Relaxed crystal structures

Na2Ga2Te3 (C2/m), relaxed in r2SCAN:
{"group": "C2/m", "cell": {"a": 7.46, "b": 12.925, "c": 9.06, "beta": 105.95}, "sites": [["Na", "2b", 0, 0.5, 0], ["Na", "2c", 0, 0, 0.5], ["Na", "4h", 0, 0.3322, 0.5], ["Ga", "8j", 0.046, 0.1665, 0.1388], ["Te", "4i", 0.2471, 0, 0.2578], ["Te", "8j", 0.2538, 0.3309, 0.2557]]}

LiGaTe2 (I-42d), relaxed in r2SCANh:
{"group": "I-42d", "cell": {"a": 10.542, "c": 8.842}, "sites": [["Li", "8d", 0.0933, 0.25, 0.125], ["Ga", "8d", 0.433, 0.25, 0.125], ["Te", "16e", 0.2657, 0.441, 0.1302]]}

GaAlTe2 (I-42d), relaxed in r2SCANh:
{"group": "I-42d", "cell": {"a": 7.486, "c": 9.245}, "sites": [["Ga", "4a", 0, 0, 0], ["Al", "4b", 0, 0, 0.5], ["Te", "8d", 0.3098, 0.25, 0.125]]}

GaAlTe2 (Cmc21), relaxed in r2SCANh:
{"group": "Cmc2_1", "cell": {"a": 4.107, "b": 23.699, "c": 16.114}, "sites": [["Ga", "4a", 0, 0.7032, 0.3116], ["Ga", "4a", 0, 0.0687, 0.1864], ["Ga", "4a", 0, 0.3362, 0.2305], ["Al", "4a", 0, 0.07, 0.3396], ["Al", "4a", 0, 0.4376, 0.2682], ["Al", "4a", 0, 0.7018, 0.1583], ["Te", "4a", 0, 0.9599, 0.3702], ["Te", "4a", 0, 0.1548, 0.0795], ["Te", "4a", 0, 0.2672, 0.3632], ["Te", "4a", 0, 0.5035, 0.1343], ["Te", "4a", 0, 0.616, 0.4186], ["Te", "4a", 0, 0.8108, 0.1283]]}

GaAlTe2 (P21), relaxed in r2SCANh:
{"group": "P2_1", "cell": {"a": 8.194, "b": 16.146, "c": 12.044, "beta": 99.83}, "sites": [["Ga", "2a", 0.3448, 0.3116, 0.4019], ["Al", "2a", 0.8524, 0.3219, 0.409], ["Al", "2a", 0.3458, 0.1584, 0.4009], ["Ga", "2a", 0.8501, 0.169, 0.3978], ["Ga", "2a", 0.0313, 0.1861, 0.138], ["Al", "2a", 0.5313, 0.1759, 0.1311], ["Al", "2a", 0.033, 0.3394, 0.1392], ["Ga", "2a", 0.5326, 0.3287, 0.1422], ["Ga", "2a", 0.1642, 0.2313, 0.6748], ["Al", "2a", 0.6657, 0.2265, 0.6633], ["Al", "2a", 0.2186, 0.2715, 0.8768], ["Ga", "2a", 0.7117, 0.2668, 0.8654], ["Te", "2a", 0.4809, 0.3698, 0.923], ["Te", "2a", 0.9755, 0.3698, 0.9204], ["Te", "2a", 0.0725, 0.0797, 0.3095], ["Te", "2a", 0.5783, 0.0803, 0.3121], ["Te", "2a", 0.1349, 0.3648, 0.5363], ["Te", "2a", 0.6285, 0.363, 0.5352], ["Te", "2a", 0.2456, 0.1342, 0.0035], ["Te", "2a", 0.7521, 0.1337, 0.0047], ["Te", "2a", 0.308, 0.4173, 0.2298], ["Te", "2a", 0.8023, 0.4181, 0.2287], ["Te", "2a", 0.4006, 0.1286, 0.6199], ["Te", "2a", 0.9048, 0.1283, 0.6172]]}
